Relaxed structures from a DFT study of these cases:
- bis(acetylacetonato)dicarbonylruthenium adsorbed on a full inhibitor layer of acetic acid (bound by AcOH + OH* → C2H3O2* + H2O; 3.4 per nm²) on amorphous SiO2 with 4.1 OH per nm²
- the reaction Ru(acac)2(CO)2 → Ru(acac)2(CO)* + CO (Ru(acac)2(CO)2 = bis(acetylacetonato)dicarbonylruthenium) at a full inhibitor layer of acetic acid (bound by AcOH + OH* → C2H3O2* + H2O; 3.4 per nm²) on amorphous SiO2 with 4.1 OH per nm²
- the reaction O-H* + Ru(acac)2(CO)2 → O-Ru(acac)(CO)2* + Hacac (Ru(acac)2(CO)2 = bis(acetylacetonato)dicarbonylruthenium) at a full inhibitor layer of acetic acid (bound by AcOH + OH* → C2H3O2* + H2O; 3.4 per nm²) on amorphous SiO2 with 4.1 OH per nm²
- the reaction [C2H3O2]* + Ru(acac)2(CO)2 → [C2H3O2]Ru(acac)2(CO)* + CO (Ru(acac)2(CO)2 = bis(acetylacetonato)dicarbonylruthenium) at a full inhibitor layer of acetic acid (bound by AcOH + OH* → C2H3O2* + H2O; 3.4 per nm²) on amorphous SiO2 with 4.1 OH per nm²
- bis(acetylacetonato)dicarbonylruthenium adsorbed on a full inhibitor layer of acetic acid (bound by AcOH + OH* → C2H3O2* + H2O; 3.4 per nm²), less one molecule per cell, on amorphous SiO2 with 4.1 OH per nm²
- the reaction O-H* + Ru(acac)2(CO)2 → O-Ru(acac)(CO)2* + Hacac (Ru(acac)2(CO)2 = bis(acetylacetonato)dicarbonylruthenium) at a full inhibitor layer of acetic acid (bound by AcOH + OH* → C2H3O2* + H2O; 3.4 per nm²), less one molecule per cell, on amorphous SiO2 with 4.1 OH per nm²
- the reaction Ru(acac)2(CO)2 → Ru(acac)2(CO)* + CO (Ru(acac)2(CO)2 = bis(acetylacetonato)dicarbonylruthenium) at a full inhibitor layer of acetic acid (bound by AcOH + OH* → C2H3O2* + H2O; 3.4 per nm²), less one molecule per cell, on amorphous SiO2 with 4.1 OH per nm²
- the reaction [C2H3O2]* + Ru(acac)2(CO)2 → [C2H3O2]Ru(acac)2(CO)* + CO (Ru(acac)2(CO)2 = bis(acetylacetonato)dicarbonylruthenium) at a full inhibitor layer of acetic acid (bound by AcOH + OH* → C2H3O2* + H2O; 3.4 per nm²), less one molecule per cell, on amorphous SiO2 with 4.1 OH per nm²

They can include metastable forms and reference structures, such as a clean host or a free molecule. Learned potentials proposed many of the starting structures, and made any amorphous part.

A slab (C22H36O71RuSi29), relaxed in r2SCAN+rVV10 with the first 34 atoms held:
159
Lattice="12.0481 0 0 -0.1842 12.0409 0 0 0 32.5" pbc="T T F"
H 6.495 8.504 6
H 1.397 2.37 6.221
H 5.891 4.253 6.189
H 11.44 11.547 6.236
O 0.269 11.591 6.618
O 0.771 2.226 6.933
O 8.161 3.645 7.092
H 10.633 4.226 7.212
Si 6.606 3.958 7.436
Si 6.571 8.685 7.449
Si 0.771 0.764 7.654
O 7.192 10.182 7.744
H 2.94 4.14 7.884
Si 9.444 3.98 8.027
O 5.941 2.668 8.148
O 7.549 7.546 8.092
O 5.076 8.57 8.086
O 2.237 0.405 8.21
O 6.488 5.182 8.481
O 9.145 0.083 8.704
O 11.695 0.874 8.784
O 9.067 5.368 8.81
O 3.884 10.753 8.875
O 9.703 2.679 8.951
Si 7.654 6.183 8.968
Si 7.948 10.878 9.001
Si 3.326 0.06 9.347
Si 10.2 1.178 9.301
Si 4.285 9.267 9.312
O 8.806 9.659 9.647
O 2.968 8.441 9.835
O 6.863 11.426 10.101
O 5.329 9.28 10.562
O 2.308 11.819 10.685
Si 3.005 4.298 9.331
O 3 5.893 9.474
O 4.473 1.165 9.66
Si 5.356 2.52 9.658
O 4.377 3.75 9.988
O 1.801 3.582 10.149
O 7.298 6.462 10.516
Si 2.845 7.024 10.586
O 6.542 2.648 10.769
O 10.339 1.105 10.908
Si 9.203 9.469 11.213
O 1.418 6.776 11.321
O 10.697 9.97 11.474
O 11.747 3.284 11.575
O 4.137 7.04 11.586
Si 1.32 3.308 11.676
O 9 7.959 11.736
Si 7.11 11.479 11.711
O 9.051 3.171 11.775
Si 10.469 2.369 11.929
Si 4.967 8.412 11.923
Si 7.601 2.461 11.975
Si 7.654 7.084 11.955
Si 2 0.284 12.135
O 7.902 0.879 12.071
O 8.203 10.376 12.088
O 1.971 1.916 12.221
O 0.311 11.803 12.281
O 6.404 7.97 12.523
O 1.762 4.56 12.64
O 5.883 11.244 12.744
Si 1.227 6.094 12.795
Si 11.432 10.598 12.768
O 3.994 9.244 12.901
O 7.931 5.926 13.036
O 2.765 11.597 13.226
O 0.257 9.364 13.34
O 10.762 1.819 13.418
O 11.766 6.056 13.411
O 7.056 2.852 13.459
O 1.966 7.208 13.734
O 10.345 11.234 13.819
Si 3.351 10.286 13.971
H 5.217 6.406 14.118
H 5.607 4.704 14.25
Si 10.254 0.681 14.429
Si 1.157 8.484 14.359
Si 5.901 11.355 14.383
Si 8.545 5.726 14.512
O 9.197 4.259 14.582
O 6.156 0.854 14.805
O 8.724 1.063 14.769
Si 7.356 1.921 14.769
C 5.226 5.56 14.809
O 9.693 6.85 14.804
Si 11.269 6.531 14.894
O 2.281 9.499 14.909
O 7.157 10.435 14.926
O 4.533 10.75 14.958
O 0.976 0.213 15.161
H 4.213 5.377 15.16
O 0.076 7.83 15.392
H 3.407 1.301 15.503
H 4.444 2.746 15.47
H 9.423 3.896 15.469
H 9.4 9.422 15.646
H 2.718 2.941 15.666
O 1.515 4.973 15.712
O 7.445 5.996 15.694
O 10.974 0.695 15.917
C 3.56 2.293 15.919
C 6.115 5.892 15.963
C 0.193 0.226 16.079
O 7.185 2.806 16.141
O 11.392 5.362 16.059
C 7.682 10.558 16.181
C 0.511 4.735 16.343
H 8.179 8.526 16.523
C 8.685 9.494 16.466
O 7.347 11.437 16.931
O 9.237 3.143 16.981
O 5.739 6.102 17.086
C 8.052 2.974 17.173
H 11.732 2.969 17.154
H 2.977 8.987 17.341
C 3.72 2.217 17.408
H 9.189 9.702 17.406
C 0.272 11.753 17.448
C 0.37 3.762 17.46
H 3.944 4.322 17.547
H -0.076 10.715 17.48
H 1.34 3.36 17.738
H 1.34 11.757 17.657
O 3.658 1.052 17.917
C 3.912 3.407 18.125
H 11.941 0.267 18.194
H 4.072 7.92 18.235
H 11.946 4.248 18.316
C 3.329 8.708 18.338
C 7.388 2.982 18.496
H 6.68 3.814 18.512
H 6.805 2.069 18.64
H 2.465 8.343 18.897
H 5.84 9.146 19.017
C 3.88 9.94 18.994
C 5.257 10.034 19.222
H 8.127 3.099 19.283
H 4.851 5.567 19.287
O 2.994 10.812 19.286
H 7.961 11.875 19.433
C 4.174 3.528 19.493
H 7.841 10.111 19.626
C 5.96 11.17 19.636
O 5.645 0.29 19.809
Ru 3.614 0.665 19.946
C 7.426 11.068 19.933
C 1.835 1.139 20.121
C 4.479 4.889 20.053
O 0.744 1.473 20.269
O 4.186 2.594 20.363
H 3.563 5.31 20.476
H 5.198 4.797 20.867
H 7.566 11.189 21.01
C 3.637 0.189 21.744
O 3.465 11.931 22.851

A slab (C22H36O71RuSi29), relaxed in r2SCAN+rVV10 with the first 34 atoms held:
159
Lattice="12.0481 0 0 -0.1842 12.0409 0 0 0 32.5" pbc="T T F"
H 6.495 8.504 6
H 1.397 2.37 6.221
H 5.891 4.253 6.189
H 11.44 11.547 6.236
O 0.269 11.591 6.618
O 0.771 2.226 6.933
O 8.161 3.645 7.092
H 10.633 4.226 7.212
Si 6.606 3.958 7.436
Si 6.571 8.685 7.449
Si 0.771 0.764 7.654
O 7.192 10.182 7.744
H 2.94 4.14 7.884
Si 9.444 3.98 8.027
O 5.941 2.668 8.148
O 7.549 7.546 8.092
O 5.076 8.57 8.086
O 2.237 0.405 8.21
O 6.488 5.182 8.481
O 9.145 0.083 8.704
O 11.695 0.874 8.784
O 9.067 5.368 8.81
O 3.884 10.753 8.875
O 9.703 2.679 8.951
Si 7.654 6.183 8.968
Si 7.948 10.878 9.001
Si 3.326 0.06 9.347
Si 10.2 1.178 9.301
Si 4.285 9.267 9.312
O 8.806 9.659 9.647
O 2.968 8.441 9.835
O 6.863 11.426 10.101
O 5.329 9.28 10.562
O 2.308 11.819 10.685
Si 2.997 4.288 9.327
O 2.977 5.881 9.481
O 4.472 1.164 9.662
Si 5.352 2.522 9.657
O 4.37 3.748 9.988
O 1.791 3.537 10.113
O 7.292 6.469 10.508
Si 2.84 7.025 10.583
O 6.541 2.652 10.764
O 10.333 1.103 10.91
Si 9.202 9.478 11.216
O 1.406 6.807 11.308
O 10.69 9.991 11.502
Si 1.32 3.296 11.649
O 11.746 3.268 11.575
O 4.135 7.032 11.578
O 9.001 7.967 11.73
Si 7.109 11.49 11.71
O 9.045 3.179 11.785
Si 10.459 2.368 11.928
Si 7.661 7.079 11.946
Si 4.975 8.395 11.92
Si 7.591 2.473 11.977
Si 2.003 0.279 12.139
O 7.898 0.89 12.074
O 8.196 10.383 12.091
O 1.974 1.912 12.219
O 0.311 11.815 12.333
O 6.412 7.957 12.522
O 1.771 4.572 12.563
O 5.878 11.266 12.745
Si 1.218 6.093 12.766
Si 11.422 10.606 12.805
O 4.002 9.244 12.889
O 7.987 5.898 12.985
O 2.752 11.59 13.246
O 10.728 1.833 13.43
O 11.744 6.064 13.351
O 0.24 9.371 13.381
O 7.031 2.869 13.453
O 1.957 7.195 13.72
O 10.331 11.255 13.85
Si 3.353 10.266 13.966
Si 10.203 0.701 14.437
Si 1.158 8.466 14.368
Si 5.883 11.385 14.379
Si 8.501 5.806 14.508
H 3.928 3.873 14.59
O 6.101 0.883 14.813
O 8.669 1.075 14.785
Si 7.306 1.956 14.771
O 9.017 4.307 14.753
H 3.935 5.646 14.774
O 9.707 6.873 14.779
Si 11.271 6.507 14.851
O 2.297 9.469 14.908
O 7.183 10.515 14.928
O 4.537 10.736 14.957
H 5.402 4.713 15.097
C 4.312 4.707 15.176
O 1.41 4.72 15.321
O 7.222 6.348 15.405
O 0.084 7.784 15.388
O 0.709 11.998 15.533
H 9.269 4.032 15.661
H 8.872 8.893 15.793
O 10.888 0.772 15.94
C 0.466 4.525 16.049
O 11.396 5.282 15.958
O 7.135 2.786 16.172
C 7.586 10.564 16.224
C 0.025 0.242 16.319
H 9.682 10.362 16.293
H 6.141 8.404 16.441
C 8.805 9.737 16.475
H 4.17 2.471 16.561
C 3.935 4.578 16.618
C 7.369 6.692 16.715
H 1.141 2.732 16.928
O 9.126 3.132 17.143
C 0.384 3.491 17.112
O 7.01 11.226 17.052
C 7.959 2.83 17.25
H 11.429 3.076 17.166
C 3.912 3.302 17.204
O 3.677 5.663 17.233
H 5.338 7.048 17.169
C 6.28 7.599 17.164
O 8.287 6.275 17.377
H 2.641 10.457 17.393
H 8.819 9.411 17.513
C 0.084 0.048 17.801
H 4.301 9.946 17.761
H 10.935 7.741 17.897
H 3.471 0.879 18.028
H 0.802 9.115 18.014
H 0.603 3.983 18.066
C 3.279 9.983 18.137
H 11.216 11.328 18.085
H 0.893 11.773 18.104
H 6.478 7.99 18.158
H 11.843 0.966 18.312
H 11.001 6.029 18.373
C 1.439 8.309 18.354
H 7.078 1.4 18.497
C 7.272 2.477 18.517
C 3.469 2.989 18.489
C 2.799 8.604 18.48
H 6.305 2.977 18.561
C 11.36 7.029 18.604
C 0.811 7.087 18.619
C 3.383 1.543 18.885
O 1.403 5.995 18.909
O 3.711 7.828 18.917
H 3.286 10.593 19.045
Ru 3.438 5.83 19.287
H 2.447 1.363 19.414
H 7.892 2.737 19.37
O 3.112 3.801 19.41
H 4.191 1.317 19.588
C 5.243 5.614 19.644
H 10.995 7.291 19.602
O 6.356 5.488 19.899
C 3.139 6.075 21.104
O 2.959 6.23 22.225

A slab (C22H36O71RuSi29), relaxed in r2SCAN+rVV10 with the first 34 atoms held:
159
Lattice="12.0481 0 0 -0.1842 12.0409 0 0 0 32.5" pbc="T T F"
H 6.495 8.504 6
H 1.397 2.37 6.221
H 5.891 4.253 6.189
H 11.44 11.547 6.236
O 0.269 11.591 6.618
O 0.771 2.226 6.933
O 8.161 3.645 7.092
H 10.633 4.226 7.212
Si 6.606 3.958 7.436
Si 6.571 8.685 7.449
Si 0.771 0.764 7.654
O 7.192 10.182 7.744
H 2.94 4.14 7.884
Si 9.444 3.98 8.027
O 5.941 2.668 8.148
O 7.549 7.546 8.092
O 5.076 8.57 8.086
O 2.237 0.405 8.21
O 6.488 5.182 8.481
O 9.145 0.083 8.704
O 11.695 0.874 8.784
O 9.067 5.368 8.81
O 3.884 10.753 8.875
O 9.703 2.679 8.951
Si 7.654 6.183 8.968
Si 7.948 10.878 9.001
Si 3.326 0.06 9.347
Si 10.2 1.178 9.301
Si 4.285 9.267 9.312
O 8.806 9.659 9.647
O 2.968 8.441 9.835
O 6.863 11.426 10.101
O 5.329 9.28 10.562
O 2.308 11.819 10.685
Si 2.996 4.288 9.328
O 2.974 5.881 9.482
O 4.472 1.164 9.662
Si 5.352 2.523 9.657
O 4.37 3.749 9.988
O 1.791 3.536 10.114
O 7.293 6.469 10.508
Si 2.839 7.025 10.584
O 6.541 2.653 10.763
O 10.332 1.103 10.91
Si 9.203 9.479 11.216
O 1.405 6.809 11.309
O 10.692 9.992 11.502
Si 1.319 3.296 11.65
O 11.745 3.268 11.574
O 4.135 7.032 11.578
O 9.002 7.968 11.73
Si 7.109 11.49 11.71
O 9.045 3.179 11.785
Si 10.458 2.369 11.928
Si 7.662 7.08 11.946
Si 4.975 8.394 11.92
Si 7.59 2.474 11.976
Si 2.003 0.279 12.139
O 7.897 0.891 12.073
O 8.198 10.385 12.091
O 1.974 1.912 12.22
O 0.312 11.814 12.335
O 6.412 7.958 12.521
O 1.769 4.572 12.564
O 5.879 11.263 12.745
Si 1.215 6.093 12.767
Si 11.423 10.606 12.806
O 4.001 9.243 12.888
O 7.99 5.899 12.985
O 2.752 11.59 13.247
O 10.728 1.834 13.43
O 11.741 6.063 13.353
O 0.239 9.37 13.383
O 7.029 2.87 13.452
O 1.954 7.193 13.722
O 10.33 11.257 13.849
Si 3.353 10.265 13.966
Si 10.202 0.702 14.437
Si 1.157 8.465 14.37
Si 5.884 11.383 14.379
Si 8.498 5.805 14.509
H 3.935 3.842 14.65
O 6.099 0.882 14.81
O 8.667 1.076 14.781
Si 7.304 1.956 14.77
O 9.012 4.305 14.754
H 3.934 5.617 14.809
O 9.705 6.869 14.789
Si 11.27 6.505 14.855
O 2.297 9.468 14.908
O 7.184 10.515 14.93
O 4.538 10.733 14.956
C 4.31 4.685 15.227
H 5.401 4.693 15.159
O 1.408 4.708 15.327
O 7.216 6.353 15.399
O 0.083 7.783 15.39
O 0.701 11.98 15.547
H 9.266 4.029 15.662
O 10.884 0.772 15.94
H 8.8 8.832 15.872
O 11.395 5.28 15.961
C 0.464 4.52 16.056
O 7.128 2.787 16.17
H 9.683 10.304 16.173
C 7.589 10.57 16.226
C 0.014 0.232 16.327
H 6.159 8.395 16.474
C 8.802 9.735 16.478
H 4.161 2.468 16.642
C 3.919 4.575 16.668
C 7.349 6.653 16.721
H 1.134 2.733 16.95
O 9.124 3.111 17.14
C 0.377 3.494 17.126
O 7.017 11.239 17.051
C 7.953 2.83 17.249
H 11.421 3.079 17.178
H 5.324 7.043 17.178
C 6.278 7.575 17.183
C 3.893 3.307 17.271
O 3.655 5.668 17.266
O 8.245 6.19 17.383
H 2.635 10.486 17.387
H 8.874 9.502 17.538
H 4.292 9.945 17.728
C 0.06 0.037 17.809
H 10.91 7.819 17.903
H 0.792 9.152 17.985
H 3.447 0.895 18.121
H 0.591 3.992 18.077
C 3.277 10 18.12
H 11.203 11.302 18.081
H 0.87 11.779 18.123
H 6.483 7.942 18.184
H 11.795 0.948 18.319
H 10.964 6.092 18.32
C 1.42 8.344 18.336
H 7.028 1.435 18.504
C 7.256 2.505 18.518
C 2.78 8.628 18.471
C 3.426 3.01 18.551
H 6.305 3.036 18.558
C 0.78 7.129 18.606
C 11.328 7.081 18.586
O 1.361 6.034 18.906
O 3.683 7.849 18.924
C 3.331 1.57 18.965
H 3.31 10.608 19.029
Ru 3.39 5.859 19.313
H 7.882 2.752 19.37
H 2.378 1.396 19.466
O 3.051 3.835 19.453
H 10.963 7.308 19.593
H 4.116 1.357 19.697
C 5.189 5.626 19.693
O 6.296 5.482 19.96
C 3.066 6.132 21.122
O 2.871 6.296 22.24

A slab (C10H22O65Si29), relaxed in r2SCAN+rVV10 with the first 34 atoms held:
126
Lattice="12.0481 0 0 -0.1842 12.0409 0 0 0 27.5" pbc="T T F"
H 6.495 8.504 6
H 1.397 2.37 6.221
H 5.891 4.253 6.189
H 11.44 11.547 6.235
O 0.269 11.591 6.618
O 0.771 2.226 6.933
O 8.161 3.645 7.092
H 10.633 4.226 7.212
Si 6.606 3.958 7.436
Si 6.571 8.685 7.449
Si 0.771 0.764 7.654
O 7.192 10.182 7.743
H 2.94 4.14 7.884
Si 9.444 3.98 8.027
O 5.941 2.668 8.148
O 7.549 7.546 8.092
O 5.076 8.57 8.086
O 2.237 0.405 8.21
O 6.488 5.182 8.481
O 9.145 0.083 8.704
O 11.695 0.874 8.784
O 9.067 5.368 8.81
O 3.884 10.753 8.875
O 9.703 2.679 8.951
Si 7.654 6.183 8.968
Si 7.948 10.878 9
Si 3.326 0.06 9.347
Si 10.2 1.178 9.301
Si 4.285 9.267 9.312
O 8.806 9.659 9.647
O 2.968 8.441 9.835
O 6.863 11.426 10.101
O 5.329 9.28 10.562
O 2.308 11.819 10.685
Si 3.001 4.298 9.329
O 2.993 5.893 9.473
O 4.472 1.164 9.661
Si 5.352 2.522 9.658
O 4.372 3.75 9.985
O 1.794 3.58 10.141
O 7.303 6.466 10.511
Si 2.843 7.025 10.586
O 6.537 2.651 10.77
O 10.333 1.103 10.909
Si 9.205 9.483 11.212
O 1.409 6.785 11.311
O 10.694 10.002 11.479
O 11.742 3.274 11.571
O 4.135 7.036 11.582
Si 1.315 3.31 11.669
O 9.016 7.973 11.728
Si 7.109 11.488 11.711
O 9.044 3.179 11.775
Si 10.458 2.371 11.924
Si 7.682 7.079 11.946
Si 4.983 8.393 11.924
Si 7.593 2.471 11.978
Si 2.005 0.289 12.136
O 7.9 0.888 12.073
O 8.2 10.383 12.091
O 1.974 1.921 12.216
O 0.313 11.821 12.305
O 6.422 7.945 12.52
O 1.735 4.57 12.625
Si 1.208 6.104 12.784
Si 11.425 10.618 12.779
O 5.883 11.263 12.751
O 4.016 9.238 12.904
O 8.053 5.905 12.978
O 2.765 11.59 13.224
O 10.73 1.837 13.425
O 11.741 6.08 13.402
O 0.23 9.378 13.362
O 7.055 2.864 13.463
O 1.946 7.223 13.717
O 10.342 11.254 13.836
Si 3.357 10.278 13.963
Si 10.225 0.699 14.434
Si 1.147 8.491 14.36
Si 5.888 11.38 14.387
Si 8.521 5.751 14.508
O 9.091 4.266 14.717
O 6.126 0.877 14.819
O 8.692 1.054 14.79
Si 7.333 1.941 14.774
Si 11.274 6.527 14.903
O 9.689 6.831 14.884
O 2.28 9.5 14.903
O 7.166 10.486 14.939
O 4.532 10.748 14.96
O 0.981 0.27 15.235
O 7.146 6.165 15.34
O 0.078 7.826 15.404
H 9.359 3.964 15.611
O 1.578 4.96 15.558
H 9.538 9.799 15.753
O 10.949 0.745 15.926
O 11.463 5.316 16.021
C 0.183 0.364 16.133
O 7.189 2.783 16.177
C 0.6 4.688 16.209
C 7.604 10.546 16.225
H 8.411 8.582 16.276
C 8.736 9.605 16.467
H 4.844 5.902 16.558
C 6.961 6.055 16.671
H 5.438 7.535 16.757
O 7.11 11.282 17.042
O 9.238 2.986 17.073
C 5.594 6.503 17.076
C 8.052 2.808 17.223
H 11.689 3.044 17.151
H 1.438 3.075 17.305
C 0.525 3.665 17.292
O 7.822 5.642 17.41
H 9.09 9.702 17.489
C 0.456 0.05 17.568
H 1.528 0.003 17.741
H -0.168 11.115 17.789
H 12.024 0.775 18.223
H 0.396 4.175 18.249
H 5.475 6.419 18.152
C 7.372 2.587 18.527
H 7.038 1.547 18.557
H 6.489 3.221 18.591
H 8.054 2.791 19.346

A slab (C22H36O71RuSi29), relaxed in r2SCAN+rVV10 with the first 34 atoms held:
159
Lattice="12.0481 0 0 -0.1842 12.0409 0 0 0 32.5" pbc="T T F"
H 6.495 8.504 6
H 1.397 2.37 6.221
H 5.891 4.253 6.189
H 11.44 11.547 6.236
O 0.269 11.591 6.618
O 0.771 2.226 6.933
O 8.161 3.645 7.092
H 10.633 4.226 7.212
Si 6.606 3.958 7.436
Si 6.571 8.685 7.449
Si 0.771 0.764 7.654
O 7.192 10.182 7.744
H 2.94 4.14 7.884
Si 9.444 3.98 8.027
O 5.941 2.668 8.148
O 7.549 7.546 8.092
O 5.076 8.57 8.086
O 2.237 0.405 8.21
O 6.488 5.182 8.481
O 9.145 0.083 8.704
O 11.695 0.874 8.784
O 9.067 5.368 8.81
O 3.884 10.753 8.875
O 9.703 2.679 8.951
Si 7.654 6.183 8.968
Si 7.948 10.878 9.001
Si 3.326 0.06 9.347
Si 10.2 1.178 9.301
Si 4.285 9.267 9.312
O 8.806 9.659 9.647
O 2.968 8.441 9.835
O 6.863 11.426 10.101
O 5.329 9.28 10.562
O 2.308 11.819 10.685
Si 3.021 4.311 9.322
O 3.068 5.907 9.423
O 4.47 1.162 9.655
Si 5.35 2.515 9.653
O 4.375 3.744 9.991
O 1.803 3.641 10.153
O 7.357 6.402 10.556
Si 2.859 7.013 10.551
O 6.527 2.635 10.767
O 10.322 1.103 10.913
O 1.398 6.741 11.203
Si 9.195 9.463 11.22
O 11.741 3.282 11.529
O 10.68 9.994 11.509
O 4.122 7.031 11.582
O 9.034 3.208 11.668
Si 1.309 3.337 11.667
Si 7.11 11.483 11.701
O 8.992 7.96 11.756
Si 10.44 2.409 11.88
Si 4.958 8.406 11.918
Si 7.603 2.492 11.956
Si 7.665 7.049 12.013
Si 1.976 0.3 12.125
O 7.857 0.896 12.124
O 8.218 10.4 12.084
O 1.971 1.94 12.196
O 0.272 11.858 12.286
O 6.393 7.958 12.497
O 1.684 4.6 12.65
O 5.848 11.137 12.647
Si 1.155 6.152 12.7
Si 11.346 10.698 12.801
O 3.968 9.225 12.897
O 7.926 6.007 13.23
O 2.708 11.581 13.219
O 11.675 6.169 13.267
O 10.622 1.98 13.425
O 7.16 2.997 13.436
O 0.109 9.491 13.509
O 1.879 7.307 13.597
O 10.246 11.42 13.791
Si 3.327 10.275 13.957
H 5.224 6.189 14.138
H 4.815 3.436 14.265
Si 5.867 11.344 14.271
Si 1.095 8.522 14.358
Si 10.14 0.845 14.45
O 6.1 0.879 14.462
Si 7.205 2.009 14.73
Si 8.215 6.291 14.837
Si 11.232 6.526 14.802
O 8.653 1.29 14.948
H 3.608 2.259 14.854
O 9.708 6.964 14.866
O 2.248 9.509 14.905
O 7.215 10.603 14.851
O 4.511 10.795 14.907
O 1.012 0.745 15.045
C 4.285 3.066 15.139
C 5.152 6.361 15.215
O 7.246 7.572 15.264
O 0.103 7.748 15.397
H 4.11 6.475 15.503
H 3.666 3.867 15.551
C 5.942 7.571 15.612
O 1.644 5.21 15.722
O 11.449 5.157 15.716
H 5.592 5.486 15.701
H 9.581 10.197 15.654
O 10.978 0.828 15.881
O 8.075 5.121 15.881
C 0.26 0.582 15.972
O 6.55 2.717 16.053
C 0.61 4.739 16.136
C 7.591 10.786 16.145
C 5.183 2.557 16.225
O 5.484 8.511 16.21
H 8.636 9.007 16.501
C 8.859 10.073 16.46
H 11.844 2.913 16.846
O 6.947 11.464 16.907
O 4.764 2.075 17.241
C 0.505 3.671 17.172
C 0.658 0.088 17.324
H 1.484 3.241 17.375
H 9.255 10.419 17.41
H 0.24 11.06 17.368
H 1.729 0.217 17.465
H 0.108 7.585 17.802
O 9.584 2.374 17.886
C 9.119 3.423 17.868
O 10.07 6.176 17.903
Ru 8.321 5.09 17.994
H 0.082 0.584 18.104
H 0.084 4.114 18.078
O 6.332 4.518 18.186
H 5.311 5.99 18.192
O 7.297 6.886 18.169
H 6.238 9.244 18.252
O 4.394 6.249 18.445
C 10.176 7.282 18.543
H 1.861 5.866 18.622
H 6.983 2.034 18.741
C 11.59 7.753 18.718
C 7.778 7.894 18.782
C 5.735 3.733 18.986
H 11.64 8.805 18.992
C 3.817 5.262 19.096
C 9.14 8.052 19.075
C 6.794 8.955 19.147
C 4.415 4.06 19.386
C 6.419 2.527 19.53
C 2.433 5.597 19.512
H 0.004 7.167 19.516
H 9.425 8.955 19.596
H 7.269 9.83 19.584
C 8.556 5.004 19.813
H 6.068 8.535 19.848
H 5.695 1.826 19.939
H 3.851 3.329 19.946
H 1.951 4.769 20.026
H 2.447 6.477 20.16
H 7.105 2.828 20.327
O 8.738 4.935 20.948

A slab (C17H28O69RuSi29), relaxed in r2SCAN+rVV10 with the first 34 atoms held:
144
Lattice="12.0481 0 0 -0.1842 12.0409 0 0 0 32.5" pbc="T T F"
H 6.495 8.504 6
H 1.397 2.37 6.221
H 5.891 4.253 6.189
H 11.44 11.547 6.236
O 0.269 11.591 6.618
O 0.771 2.226 6.933
O 8.161 3.645 7.092
H 10.633 4.226 7.212
Si 6.606 3.958 7.436
Si 6.571 8.685 7.449
Si 0.771 0.764 7.654
O 7.192 10.182 7.744
H 2.94 4.14 7.884
Si 9.444 3.98 8.027
O 5.941 2.668 8.148
O 7.549 7.546 8.092
O 5.076 8.57 8.086
O 2.237 0.405 8.21
O 6.488 5.182 8.481
O 9.145 0.083 8.704
O 11.695 0.874 8.784
O 9.067 5.368 8.81
O 3.884 10.753 8.875
O 9.703 2.679 8.951
Si 7.654 6.183 8.968
Si 7.948 10.878 9.001
Si 3.326 0.06 9.347
Si 10.2 1.178 9.301
Si 4.285 9.267 9.312
O 8.806 9.659 9.647
O 2.968 8.441 9.835
O 6.863 11.426 10.101
O 5.329 9.28 10.562
O 2.308 11.819 10.685
Si 3.013 4.304 9.325
O 3.03 5.899 9.451
O 4.471 1.163 9.656
Si 5.352 2.516 9.656
O 4.377 3.747 9.991
O 1.799 3.602 10.137
O 7.333 6.435 10.528
Si 2.847 7.019 10.571
O 6.528 2.621 10.779
O 10.326 1.111 10.912
Si 9.205 9.475 11.213
O 1.402 6.753 11.262
O 11.744 3.284 11.549
O 10.681 10.028 11.497
O 4.134 7.035 11.576
O 9.024 3.191 11.739
Si 1.319 3.32 11.662
O 9.027 7.963 11.73
Si 7.107 11.475 11.709
Si 10.447 2.401 11.9
Si 4.979 8.401 11.92
Si 7.59 2.463 11.982
Si 7.699 7.058 11.969
Si 1.997 0.292 12.137
O 7.884 0.876 12.126
O 8.2 10.375 12.086
O 1.982 1.928 12.197
O 0.298 11.843 12.33
O 6.425 7.946 12.494
O 1.741 4.579 12.625
O 5.86 11.189 12.698
Si 1.191 6.116 12.754
Si 11.362 10.677 12.809
O 3.991 9.231 12.89
O 8.029 5.924 13.065
O 2.746 11.582 13.224
O 10.665 1.938 13.429
O 11.731 6.058 13.377
O 7.072 2.897 13.465
H 5.116 5.963 13.488
O 0.11 9.44 13.475
O 1.899 7.29 13.641
O 10.268 11.379 13.822
Si 3.346 10.263 13.963
Si 5.904 11.293 14.335
Si 1.096 8.511 14.368
Si 10.205 0.815 14.472
H 4.654 2.842 14.592
C 5.205 5.837 14.568
O 6.196 0.803 14.689
Si 8.31 5.968 14.68
Si 7.275 1.981 14.794
H 5.787 4.938 14.754
Si 11.282 6.465 14.899
O 9.718 6.768 14.928
O 2.235 9.525 14.895
O 7.215 10.444 14.853
O 4.519 10.771 14.937
O 8.725 1.274 14.985
H 4.198 5.737 14.97
O 1.111 0.888 15.094
C 5.853 7.051 15.17
O 7.202 7.049 15.281
O 8.303 4.562 15.391
O 0.09 7.763 15.414
O 1.724 5.121 15.536
H 3.647 1.76 15.578
C 4.271 2.655 15.59
O 5.237 8.008 15.566
H 9.499 9.73 15.62
O 11.06 0.799 15.884
H 3.641 3.498 15.888
C 0.353 0.645 15.999
O 11.578 5.234 15.981
O 6.688 2.705 16.196
C 0.789 4.821 16.241
C 7.578 10.499 16.167
H 8.477 8.648 16.548
C 8.795 9.689 16.45
C 5.323 2.501 16.636
O 6.954 11.144 16.97
C 0.752 0.139 17.347
H 0.32 3.054 17.302
O 6.145 5.2 17.318
Ru 7.882 4.055 17.368
H 3.937 6.291 17.434
H 9.25 10.027 17.378
H 0.34 11.111 17.384
H 1.819 0.276 17.498
C 0.879 3.974 17.466
C 9.348 2.966 17.657
H 1.916 3.746 17.693
O 5.142 2.309 17.791
H 0.169 0.621 18.13
O 10.217 2.327 18.051
O 8.932 5.616 18.095
C 5.981 6.228 18.052
C 4.569 6.7 18.221
H 4.51 7.787 18.208
H 0.397 4.48 18.303
H 10.169 7.787 18.507
C 8.376 6.647 18.621
C 7.015 6.929 18.693
C 7.35 3.526 19.065
H 4.203 6.343 19.189
C 9.369 7.596 19.225
H 6.733 7.829 19.221
H 8.909 8.535 19.523
O 7.046 3.226 20.127
H 9.825 7.124 20.099
